Relaxed structures from a DFT study of O at the coincidence interface of Ir(111) with Ti(0001)

They can include metastable forms and reference structures, such as a clean host or a free molecule. Learned potentials proposed many of the starting structures, and made any amorphous part.

A periodic cell (Ir96OTi52), relaxed in r2SCAN with the first 29 atoms held:
149
Lattice="10.8748 0 0 -5.4374 9.4178 0 -5.4374 3.1393 22.3239" pbc="T T T"
Ti -0.002 6.284 19.04
Ti -1.006 3.312 19.089
Ti 2.098 4.224 19.104
Ti -5.723 4.814 19.077
Ti -2.835 5.494 19.104
Ti 3.073 6.9 19.089
Ti -4.778 7.693 19.085
Ti -2.073 8.639 19.089
Ti 0.731 9.132 19.104
Ti -7.268 9.715 19.085
Ti -4.272 10.86 19.085
Ti -1.306 11.481 19.077
Ti -9.289 11.973 19.077
Ir 2.733 3.051 21.202
Ir 5.435 3.144 21.175
Ir -2.685 3.217 21.197
Ir 0.084 3.154 21.236
Ir -4.169 5.532 21.202
Ir -1.327 5.504 21.198
Ir 1.336 5.526 21.198
Ir 3.996 5.493 21.197
Ir -2.755 7.774 21.236
Ir -0.015 7.821 21.198
Ir 2.666 7.923 21.236
Ir -1.316 10.141 21.197
Ir 1.43 10.268 21.202
Ir -5.53 7.881 21.323
Ir -4.059 10.115 21.323
Ir -6.73 10.272 21.323
Ir -0.019 1.565 1.166
Ir 2.7 1.581 1.167
Ir 5.458 1.574 1.167
Ir 8.159 1.556 1.167
Ir -1.403 3.92 1.193
Ir 1.318 3.914 1.192
Ir 4.065 3.91 1.168
Ir 6.785 3.948 1.167
Ir -2.712 6.327 1.191
Ir -0.001 6.284 1.227
Ir 2.747 6.251 1.194
Ir 5.451 6.295 1.167
Ir 1.392 8.611 1.191
Ir 4.095 8.628 1.166
Ir -4.078 8.659 1.166
Ir -1.347 8.679 1.194
Ir 1.354 0.797 3.379
Ir 4.08 0.805 3.389
Ir 6.799 0.786 3.39
Ir 9.512 0.781 3.379
Ir -0.019 3.134 3.385
Ir 2.715 3.144 3.39
Ir 5.437 3.144 3.391
Ir 8.141 3.137 3.389
Ir -1.369 5.499 3.395
Ir 1.363 5.489 3.396
Ir 4.09 5.49 3.389
Ir 6.798 5.502 3.39
Ir 2.737 7.841 3.386
Ir -2.717 7.874 3.386
Ir 0.007 7.86 3.396
Ir 5.446 7.855 3.378
Ir 1.357 2.343 5.596
Ir -1.361 2.36 5.597
Ir 4.081 2.352 5.607
Ir 6.801 2.365 5.606
Ir -2.734 4.724 5.598
Ir -0.006 4.706 5.585
Ir 2.718 4.694 5.599
Ir 5.43 4.713 5.607
Ir -4.09 7.077 5.595
Ir -1.363 7.076 5.585
Ir 1.37 7.067 5.585
Ir 4.079 7.065 5.597
Ir -5.437 9.422 5.597
Ir -2.717 9.423 5.597
Ir 0.017 9.431 5.599
Ir 2.734 9.429 5.595
Ir -0.019 1.574 7.824
Ir 2.736 1.568 7.822
Ir 5.456 1.585 7.821
Ir 8.154 1.59 7.822
Ir -1.392 3.946 7.786
Ir 1.347 3.884 7.788
Ir 4.08 3.907 7.821
Ir 6.779 3.937 7.82
Ir 2.72 6.244 7.787
Ir -2.749 6.316 7.788
Ir 0.001 6.282 7.755
Ir 5.426 6.271 7.822
Ir 1.406 8.646 7.788
Ir 4.09 8.619 7.823
Ir -4.066 8.655 7.823
Ir -1.326 8.656 7.786
Ir 1.32 5.453 9.941
Ir -1.375 5.555 9.941
Ir 0.06 7.839 9.941
Ir -0.071 3.144 10.093
Ir 2.675 3.08 10.121
Ir 5.439 3.143 10.142
Ir -2.733 3.23 10.122
Ir 4.012 5.44 10.122
Ir -4.109 5.566 10.122
Ir 2.755 7.789 10.091
Ir -5.426 7.881 10.118
Ir -2.68 7.914 10.092
Ir -6.774 10.182 10.119
Ir -4.109 10.199 10.119
Ir -1.274 10.176 10.121
Ir 1.438 10.199 10.12
Ti -2.108 2.058 12.223
Ti 3.849 3.715 12.234
Ti -4.144 4.233 12.235
Ti -1.163 4.81 12.212
Ti 1.851 6.009 12.212
Ti 4.709 6.566 12.226
Ti -0.691 8.019 12.211
Ti -2.598 10.221 12.223
Ti 0.303 10.893 12.234
Ti 0.977 2.89 12.256
Ti -3.428 7.134 12.255
Ti 2.456 8.819 12.255
Ti -5.433 9.422 12.29
O -0.001 6.279 12.695
Ti -3.768 2.618 14.494
Ti -0.855 3.306 14.537
Ti 2.122 4.119 14.527
Ti 5.059 4.848 14.495
Ti -2.932 5.528 14.529
Ti 3.003 7.026 14.538
Ti -2.149 8.509 14.537
Ti 0.813 9.198 14.528
Ti -1.286 11.378 14.494
Ti 0.004 6.28 14.589
Ti -5 7.746 14.562
Ti -7.106 9.879 14.562
Ti -4.204 10.637 14.563
Ti 0.84 2.976 16.803
Ti 3.765 3.671 16.834
Ti -4.146 4.324 16.833
Ti -1.266 5.015 16.793
Ti 1.729 5.819 16.794
Ti -6.224 6.551 16.828
Ti -3.288 7.208 16.802
Ti -0.467 8.011 16.791
Ti 2.441 8.665 16.802
Ti -2.559 10.175 16.828
Ti 0.375 10.851 16.832
Ti -7.533 11.54 16.828
Ti -5.441 9.422 16.871

A periodic cell (Ir96OTi52), relaxed in r2SCAN with the first 29 atoms held:
149
Lattice="10.8748 0 0 -5.4374 9.4178 0 -5.4374 3.1393 22.3239" pbc="T T T"
Ti -0.002 6.284 19.04
Ti -1.006 3.312 19.089
Ti 2.098 4.224 19.104
Ti -5.723 4.814 19.077
Ti -2.835 5.494 19.104
Ti 3.073 6.9 19.089
Ti -4.778 7.693 19.085
Ti -2.073 8.639 19.089
Ti 0.731 9.132 19.104
Ti -7.268 9.715 19.085
Ti -4.272 10.86 19.085
Ti -1.306 11.481 19.077
Ti -9.289 11.973 19.077
Ir 2.733 3.051 21.202
Ir 5.435 3.144 21.175
Ir -2.685 3.217 21.197
Ir 0.084 3.154 21.236
Ir -4.169 5.532 21.202
Ir -1.327 5.504 21.198
Ir 1.336 5.526 21.198
Ir 3.996 5.493 21.197
Ir -2.755 7.774 21.236
Ir -0.015 7.821 21.198
Ir 2.666 7.923 21.236
Ir -1.316 10.141 21.197
Ir 1.43 10.268 21.202
Ir -5.53 7.881 21.323
Ir -4.059 10.115 21.323
Ir -6.73 10.272 21.323
Ir -0.009 1.568 1.169
Ir 2.71 1.584 1.167
Ir 5.468 1.577 1.167
Ir 8.168 1.56 1.17
Ir -1.393 3.923 1.193
Ir 1.327 3.918 1.192
Ir 4.075 3.914 1.168
Ir 6.794 3.95 1.167
Ir -2.702 6.328 1.189
Ir 0.01 6.288 1.226
Ir 2.757 6.257 1.193
Ir 5.461 6.3 1.167
Ir 1.403 8.614 1.193
Ir 4.106 8.632 1.169
Ir -4.067 8.663 1.165
Ir -1.335 8.682 1.192
Ir 1.373 0.8 3.38
Ir 4.098 0.807 3.388
Ir 6.815 0.791 3.391
Ir 9.528 0.788 3.386
Ir -0.002 3.143 3.387
Ir 2.732 3.149 3.387
Ir 5.455 3.15 3.391
Ir 8.158 3.143 3.39
Ir -1.355 5.507 3.393
Ir 1.379 5.497 3.395
Ir 4.109 5.497 3.387
Ir 6.817 5.51 3.388
Ir 2.751 7.848 3.389
Ir -2.7 7.876 3.382
Ir 0.021 7.865 3.397
Ir 5.465 7.86 3.379
Ir -1.34 2.372 5.6
Ir 1.377 2.351 5.588
Ir 4.102 2.355 5.599
Ir 6.822 2.372 5.607
Ir -2.713 4.732 5.6
Ir 0.013 4.718 5.586
Ir 2.74 4.705 5.591
Ir 5.452 4.718 5.605
Ir -4.064 7.08 5.602
Ir -1.341 7.083 5.591
Ir 1.394 7.079 5.588
Ir 4.104 7.075 5.595
Ir -5.414 9.431 5.598
Ir -2.695 9.425 5.595
Ir 0.039 9.435 5.604
Ir 2.756 9.437 5.603
Ir 0.003 1.588 7.822
Ir 2.76 1.559 7.799
Ir 5.483 1.585 7.819
Ir 8.183 1.603 7.826
Ir 1.374 3.897 7.774
Ir 4.11 3.908 7.809
Ir 6.811 3.944 7.822
Ir -1.366 3.969 7.795
Ir -2.709 6.317 7.811
Ir 0.026 6.303 7.751
Ir 2.753 6.261 7.779
Ir 5.459 6.276 7.818
Ir 4.121 8.635 7.828
Ir -4.039 8.658 7.819
Ir -1.292 8.656 7.805
Ir 1.43 8.663 7.8
Ir 1.363 5.478 9.905
Ir 2.723 3.079 9.998
Ir -1.319 5.606 10.039
Ir 0.146 7.841 10.024
Ir 5.46 3.142 10.147
Ir -0.024 3.19 10.058
Ir -2.698 3.253 10.119
Ir 4.04 5.441 10.094
Ir -4.085 5.57 10.126
Ir 2.821 7.792 10.086
Ir -5.381 7.892 10.114
Ir -2.66 7.93 10.088
Ir -6.733 10.208 10.139
Ir -4.073 10.212 10.125
Ir -1.256 10.18 10.132
Ir 1.469 10.237 10.118
Ti -2.183 2.027 12.219
Ti 0.866 2.741 12.229
Ti 3.798 3.709 12.225
Ti -4.201 4.206 12.244
Ti 1.718 6.045 12.199
Ti 4.658 6.568 12.211
Ti -3.4 7.045 12.244
Ti -0.709 7.979 12.231
Ti 2.302 8.808 12.221
Ti -2.648 10.098 12.232
Ti 0.235 10.861 12.239
Ti -1.323 4.804 12.276
Ti -5.51 9.34 12.297
O 2.005 4.222 12.705
Ti -3.821 2.584 14.489
Ti 5.023 4.847 14.516
Ti -2.974 5.507 14.519
Ti -0.087 6.348 14.518
Ti 2.967 7.042 14.535
Ti -2.182 8.463 14.538
Ti 0.739 9.136 14.492
Ti -7.183 9.841 14.549
Ti -1.339 11.336 14.522
Ti -0.924 3.238 14.557
Ti 1.872 4.078 14.6
Ti -5.009 7.706 14.556
Ti -4.276 10.612 14.579
Ti 0.784 2.936 16.848
Ti 3.734 3.674 16.817
Ti -4.159 4.307 16.83
Ti -1.239 5.025 16.765
Ti 1.669 5.863 16.777
Ti -6.246 6.55 16.831
Ti -3.305 7.196 16.802
Ti -0.496 7.984 16.793
Ti 2.41 8.663 16.795
Ti -2.586 10.151 16.834
Ti 0.351 10.835 16.829
Ti -7.564 11.53 16.839
Ti -5.47 9.398 16.868

A periodic cell (Ir96OTi52), relaxed in r2SCAN with the first 29 atoms held:
149
Lattice="10.8748 0 0 -5.4374 9.4178 0 -5.4374 3.1393 22.3239" pbc="T T T"
Ti -0.002 6.284 19.04
Ti -1.006 3.312 19.089
Ti 2.098 4.224 19.104
Ti -5.723 4.814 19.077
Ti -2.835 5.494 19.104
Ti 3.073 6.9 19.089
Ti -4.778 7.693 19.085
Ti -2.073 8.639 19.089
Ti 0.731 9.132 19.104
Ti -7.268 9.715 19.085
Ti -4.272 10.86 19.085
Ti -1.306 11.481 19.077
Ti -9.289 11.973 19.077
Ir 2.733 3.051 21.202
Ir 5.435 3.144 21.175
Ir -2.685 3.217 21.197
Ir 0.084 3.154 21.236
Ir -4.169 5.532 21.202
Ir -1.327 5.504 21.198
Ir 1.336 5.526 21.198
Ir 3.996 5.493 21.197
Ir -2.755 7.774 21.236
Ir -0.015 7.821 21.198
Ir 2.666 7.923 21.236
Ir -1.316 10.141 21.197
Ir 1.43 10.268 21.202
Ir -5.53 7.881 21.323
Ir -4.059 10.115 21.323
Ir -6.73 10.272 21.323
Ir 0.002 1.545 1.169
Ir 8.177 1.537 1.171
Ir 2.719 1.565 1.171
Ir 5.476 1.559 1.168
Ir -1.383 3.901 1.193
Ir 1.336 3.898 1.191
Ir 4.083 3.894 1.165
Ir 6.803 3.931 1.166
Ir 2.764 6.237 1.189
Ir -2.692 6.31 1.19
Ir 0.018 6.27 1.226
Ir 5.471 6.279 1.161
Ir -4.057 8.643 1.166
Ir 1.411 8.595 1.192
Ir 4.115 8.61 1.165
Ir -1.326 8.663 1.197
Ir 9.541 0.749 3.383
Ir 1.389 0.764 3.383
Ir 4.111 0.777 3.393
Ir 6.828 0.757 3.395
Ir 0.013 3.108 3.382
Ir 2.746 3.119 3.386
Ir 5.465 3.118 3.391
Ir 8.169 3.109 3.385
Ir -1.338 5.474 3.393
Ir 1.397 5.467 3.391
Ir 4.124 5.467 3.382
Ir 6.827 5.478 3.383
Ir -2.684 7.844 3.389
Ir 0.038 7.834 3.401
Ir 2.766 7.813 3.385
Ir 5.477 7.823 3.372
Ir -1.326 2.318 5.58
Ir 1.398 2.302 5.582
Ir 4.118 2.317 5.605
Ir 6.832 2.334 5.605
Ir -2.694 4.689 5.586
Ir 0.037 4.672 5.575
Ir 2.761 4.667 5.591
Ir 5.468 4.685 5.605
Ir -4.039 7.035 5.603
Ir -1.311 7.04 5.595
Ir 1.418 7.037 5.589
Ir 4.126 7.031 5.601
Ir -5.394 9.375 5.592
Ir -2.674 9.379 5.606
Ir 0.055 9.393 5.609
Ir 2.769 9.39 5.605
Ir 0.036 1.497 7.786
Ir 2.784 1.509 7.814
Ir 5.49 1.536 7.826
Ir 8.187 1.547 7.812
Ir 1.412 3.841 7.752
Ir -1.337 3.886 7.754
Ir 4.123 3.865 7.818
Ir 6.817 3.903 7.804
Ir 0.082 6.242 7.755
Ir 2.781 6.205 7.805
Ir 5.49 6.235 7.838
Ir -2.659 6.259 7.799
Ir -4.004 8.597 7.835
Ir -1.273 8.602 7.814
Ir 1.436 8.602 7.816
Ir 4.131 8.584 7.823
Ir 0.036 3.059 9.896
Ir -1.25 5.446 9.929
Ir -2.68 3.171 10.029
Ir 1.4 5.364 9.991
Ir 2.742 3.019 10.101
Ir 5.475 3.105 10.135
Ir 4.115 5.424 10.141
Ir -3.99 5.529 10.128
Ir 0.166 7.75 10.069
Ir 2.836 7.748 10.089
Ir -5.374 7.812 10.139
Ir -2.579 7.795 10.13
Ir -6.743 10.147 10.14
Ir -4.06 10.123 10.136
Ir -1.235 10.121 10.128
Ir 1.467 10.189 10.131
Ti -2.216 2.174 12.203
Ti 0.876 3.166 12.181
Ti 3.725 3.823 12.233
Ti -4.37 4.37 12.249
Ti -1.66 5.263 12.248
Ti 1.593 6.13 12.235
Ti -0.748 8.19 12.239
Ti 2.264 8.855 12.22
Ti -2.662 10.358 12.215
Ti 0.229 10.975 12.241
Ti 4.486 6.693 12.283
Ti -3.652 7.413 12.281
Ti -5.574 9.542 12.294
O -0.921 3.567 12.709
Ti 4.054 2.053 14.488
Ti -3.88 2.701 14.526
Ti 2.044 4.246 14.518
Ti 4.919 4.932 14.548
Ti -3.108 5.708 14.54
Ti -0.084 6.434 14.525
Ti 2.848 7.124 14.538
Ti -2.229 8.571 14.521
Ti 0.681 9.251 14.494
Ti -1.022 3.349 14.604
Ti -5.132 7.865 14.585
Ti -7.271 9.963 14.562
Ti -4.288 10.725 14.558
Ti 0.811 3.036 16.786
Ti 3.713 3.709 16.838
Ti -4.175 4.364 16.838
Ti -1.292 5.12 16.757
Ti 1.66 5.882 16.788
Ti -6.287 6.602 16.831
Ti -3.35 7.266 16.817
Ti -0.512 8.027 16.789
Ti 2.385 8.707 16.801
Ti -2.603 10.203 16.825
Ti 0.319 10.888 16.833
Ti -5.505 9.485 16.871
Ti -7.61 11.562 16.863

A periodic cell (Ir96OTi52), relaxed in r2SCAN with the first 29 atoms held:
149
Lattice="10.8748 0 0 -5.4374 9.4178 0 -5.4374 3.1393 22.3239" pbc="T T T"
Ti -0.002 6.284 19.04
Ti -1.006 3.312 19.089
Ti 2.098 4.224 19.104
Ti -5.723 4.814 19.077
Ti -2.835 5.494 19.104
Ti 3.073 6.9 19.089
Ti -4.778 7.693 19.085
Ti -2.073 8.639 19.089
Ti 0.731 9.132 19.104
Ti -7.268 9.715 19.085
Ti -4.272 10.86 19.085
Ti -1.306 11.481 19.077
Ti -9.289 11.973 19.077
Ir 2.733 3.051 21.202
Ir 5.435 3.144 21.175
Ir -2.685 3.217 21.197
Ir 0.084 3.154 21.236
Ir -4.169 5.532 21.202
Ir -1.327 5.504 21.198
Ir 1.336 5.526 21.198
Ir 3.996 5.493 21.197
Ir -2.755 7.774 21.236
Ir -0.015 7.821 21.198
Ir 2.666 7.923 21.236
Ir -1.316 10.141 21.197
Ir 1.43 10.268 21.202
Ir -5.53 7.881 21.323
Ir -4.059 10.115 21.323
Ir -6.73 10.272 21.323
Ir -0.021 1.567 1.17
Ir 2.697 1.583 1.171
Ir 5.456 1.576 1.17
Ir 8.156 1.559 1.17
Ir -1.405 3.924 1.195
Ir 1.315 3.918 1.194
Ir 4.063 3.913 1.169
Ir 6.782 3.951 1.169
Ir -2.715 6.33 1.193
Ir -0.003 6.287 1.229
Ir 2.744 6.255 1.196
Ir 5.449 6.298 1.169
Ir 1.39 8.613 1.194
Ir 4.093 8.631 1.17
Ir -4.081 8.661 1.169
Ir -1.35 8.681 1.195
Ir 1.352 0.801 3.385
Ir 4.077 0.809 3.392
Ir 6.795 0.79 3.393
Ir 9.507 0.787 3.385
Ir -0.021 3.141 3.39
Ir 2.711 3.148 3.392
Ir 5.433 3.148 3.396
Ir 8.138 3.142 3.392
Ir -1.373 5.505 3.397
Ir 1.359 5.495 3.399
Ir 4.086 5.495 3.391
Ir 6.794 5.508 3.391
Ir 2.73 7.845 3.39
Ir -2.72 7.876 3.388
Ir 0.003 7.864 3.399
Ir 5.442 7.857 3.384
Ir 1.352 2.349 5.602
Ir -1.365 2.369 5.6
Ir 4.077 2.355 5.61
Ir 6.797 2.371 5.608
Ir -2.741 4.733 5.601
Ir -0.014 4.715 5.592
Ir 2.711 4.701 5.601
Ir 5.424 4.719 5.607
Ir -4.094 7.084 5.602
Ir -1.369 7.085 5.596
Ir 1.363 7.072 5.595
Ir 4.072 7.07 5.601
Ir -5.441 9.428 5.599
Ir -2.72 9.427 5.6
Ir 0.013 9.435 5.605
Ir 2.729 9.433 5.603
Ir -0.028 1.579 7.82
Ir 2.731 1.577 7.826
Ir 5.454 1.59 7.823
Ir 8.15 1.599 7.823
Ir 1.336 3.9 7.789
Ir 4.074 3.918 7.816
Ir 6.772 3.945 7.823
Ir -1.404 3.968 7.793
Ir 2.706 6.247 7.8
Ir -2.755 6.322 7.799
Ir -0.008 6.293 7.766
Ir 5.417 6.277 7.824
Ir 4.085 8.623 7.827
Ir -4.074 8.664 7.828
Ir -1.327 8.663 7.805
Ir 1.397 8.652 7.798
Ir 1.281 5.445 9.998
Ir -1.392 5.601 10.002
Ir 0.08 7.839 9.994
Ir -0.098 3.149 10.052
Ir 2.674 3.101 10.065
Ir 5.434 3.148 10.146
Ir -2.741 3.244 10.121
Ir 4 5.443 10.123
Ir -4.131 5.569 10.122
Ir 2.759 7.788 10.083
Ir -5.428 7.892 10.13
Ir -2.691 7.948 10.086
Ir -6.775 10.187 10.122
Ir -4.116 10.217 10.148
Ir -1.276 10.188 10.14
Ir 1.441 10.214 10.113
Ti -2.075 2.066 12.215
Ti 0.98 2.956 12.181
Ti 3.83 3.671 12.226
Ti -4.142 4.209 12.245
Ti -1.166 4.841 12.239
Ti 1.847 5.972 12.238
Ti 4.718 6.538 12.224
Ti -3.349 7.037 12.226
Ti -0.641 7.987 12.245
Ti 2.391 8.794 12.244
Ti -2.611 10.141 12.208
Ti 0.339 10.864 12.241
Ti -5.461 9.377 12.288
O 2.554 2.421 13.395
Ti -3.737 2.592 14.501
Ti -0.843 3.304 14.546
Ti 2.087 4.119 14.507
Ti 5.075 4.851 14.513
Ti -2.88 5.521 14.492
Ti 0.011 6.264 14.463
Ti 3.014 7.025 14.531
Ti -2.136 8.45 14.549
Ti 0.82 9.118 14.506
Ti -1.271 11.342 14.54
Ti -4.953 7.722 14.554
Ti -7.125 9.857 14.56
Ti -4.184 10.689 14.555
Ti 0.848 2.97 16.797
Ti 3.771 3.679 16.823
Ti -4.123 4.314 16.829
Ti -1.224 5.045 16.773
Ti 1.692 5.84 16.771
Ti -6.229 6.555 16.829
Ti -3.289 7.182 16.804
Ti -0.452 7.956 16.777
Ti 2.451 8.662 16.803
Ti -2.549 10.138 16.822
Ti 0.396 10.828 16.831
Ti -7.52 11.54 16.834
Ti -5.429 9.418 16.858

A periodic cell (Ir96OTi52), relaxed in r2SCAN with the first 29 atoms held:
149
Lattice="10.8748 0 0 -5.4374 9.4178 0 -5.4374 3.1393 22.3239" pbc="T T T"
Ti -0.002 6.284 19.04
Ti -1.006 3.312 19.089
Ti 2.098 4.224 19.104
Ti -5.723 4.814 19.077
Ti -2.835 5.494 19.104
Ti 3.073 6.9 19.089
Ti -4.778 7.693 19.085
Ti -2.073 8.639 19.089
Ti 0.731 9.132 19.104
Ti -7.268 9.715 19.085
Ti -4.272 10.86 19.085
Ti -1.306 11.481 19.077
Ti -9.289 11.973 19.077
Ir 2.733 3.051 21.202
Ir 5.435 3.144 21.175
Ir -2.685 3.217 21.197
Ir 0.084 3.154 21.236
Ir -4.169 5.532 21.202
Ir -1.327 5.504 21.198
Ir 1.336 5.526 21.198
Ir 3.996 5.493 21.197
Ir -2.755 7.774 21.236
Ir -0.015 7.821 21.198
Ir 2.666 7.923 21.236
Ir -1.316 10.141 21.197
Ir 1.43 10.268 21.202
Ir -5.53 7.881 21.323
Ir -4.059 10.115 21.323
Ir -6.73 10.272 21.323
Ir -0.024 1.566 1.168
Ir 2.693 1.582 1.167
Ir 5.451 1.575 1.165
Ir 8.153 1.557 1.166
Ir -1.408 3.922 1.194
Ir 1.312 3.915 1.193
Ir 4.059 3.911 1.167
Ir 6.78 3.95 1.167
Ir -2.718 6.327 1.192
Ir -0.006 6.284 1.228
Ir 2.74 6.252 1.196
Ir 5.445 6.296 1.169
Ir 1.386 8.61 1.192
Ir 4.089 8.629 1.169
Ir -4.084 8.659 1.169
Ir -1.353 8.678 1.193
Ir 1.347 0.799 3.383
Ir 4.073 0.807 3.384
Ir 6.788 0.789 3.385
Ir 9.5 0.786 3.38
Ir -0.028 3.137 3.388
Ir 2.706 3.146 3.391
Ir 5.428 3.143 3.387
Ir 8.132 3.139 3.387
Ir -1.377 5.499 3.398
Ir 1.353 5.489 3.399
Ir 4.081 5.49 3.389
Ir 6.789 5.502 3.389
Ir 2.723 7.842 3.389
Ir -2.724 7.873 3.387
Ir -0.002 7.861 3.397
Ir 5.436 7.854 3.381
Ir 1.345 2.347 5.6
Ir -1.373 2.364 5.599
Ir 4.072 2.355 5.603
Ir 6.79 2.369 5.603
Ir -2.745 4.727 5.604
Ir -0.018 4.706 5.595
Ir 2.703 4.696 5.604
Ir 5.418 4.716 5.603
Ir -4.101 7.077 5.594
Ir -1.375 7.075 5.591
Ir 1.353 7.065 5.593
Ir 4.061 7.064 5.593
Ir -5.45 9.426 5.589
Ir -2.725 9.425 5.59
Ir 0.004 9.432 5.598
Ir 2.718 9.43 5.596
Ir -0.033 1.58 7.82
Ir 2.729 1.571 7.813
Ir 5.445 1.59 7.815
Ir 8.136 1.597 7.82
Ir 1.334 3.89 7.806
Ir 4.066 3.912 7.819
Ir 6.764 3.941 7.821
Ir -1.407 3.957 7.804
Ir 2.691 6.238 7.801
Ir -2.763 6.313 7.795
Ir -0.017 6.277 7.769
Ir 5.409 6.274 7.812
Ir 1.384 8.646 7.792
Ir 4.06 8.625 7.796
Ir -4.077 8.661 7.81
Ir -1.335 8.651 7.79
Ir 1.268 5.427 10.023
Ir -1.407 5.594 10.012
Ir 0.068 7.826 9.969
Ir -5.481 7.9 9.978
Ir -0.099 3.127 10.081
Ir 2.688 3.068 10.12
Ir 5.43 3.148 10.149
Ir -2.748 3.234 10.121
Ir 3.993 5.444 10.115
Ir -4.144 5.57 10.14
Ir 2.739 7.79 10.096
Ir -2.698 7.936 10.056
Ir -6.802 10.179 10.115
Ir -4.128 10.202 10.111
Ir -1.274 10.172 10.094
Ir 1.424 10.204 10.121
Ti -2.089 2.091 12.226
Ti 1.056 3.009 12.213
Ti 3.875 3.766 12.246
Ti -1.061 4.824 12.232
Ti 1.885 6.016 12.238
Ti 4.772 6.601 12.172
Ti -3.162 6.893 12.191
Ti -0.602 8.07 12.229
Ti -2.524 10.299 12.183
Ti -4.098 4.191 12.271
Ti 2.443 8.826 12.254
Ti -5.385 9.546 12.267
Ti 0.327 10.909 12.254
O -4.649 7.891 12.848
Ti 0 6.311 14.446
Ti -3.735 2.578 14.521
Ti -0.783 3.288 14.52
Ti 2.074 4.163 14.495
Ti 5.054 4.867 14.513
Ti -2.805 5.429 14.521
Ti 3.032 7 14.546
Ti 0.824 9.129 14.505
Ti -1.264 11.396 14.491
Ti -2.046 8.532 14.56
Ti -7.12 9.881 14.579
Ti -4.145 10.767 14.59
Ti -5.033 7.609 14.688
Ti 0.858 2.983 16.823
Ti 3.763 3.675 16.829
Ti -4.146 4.334 16.829
Ti -1.19 5.024 16.778
Ti 1.682 5.85 16.773
Ti -3.227 7.191 16.788
Ti -0.436 7.957 16.783
Ti 2.461 8.669 16.803
Ti -5.414 9.445 16.85
Ti -2.521 10.164 16.831
Ti 0.386 10.836 16.827
Ti -7.502 11.569 16.829
Ti -6.274 6.513 16.87
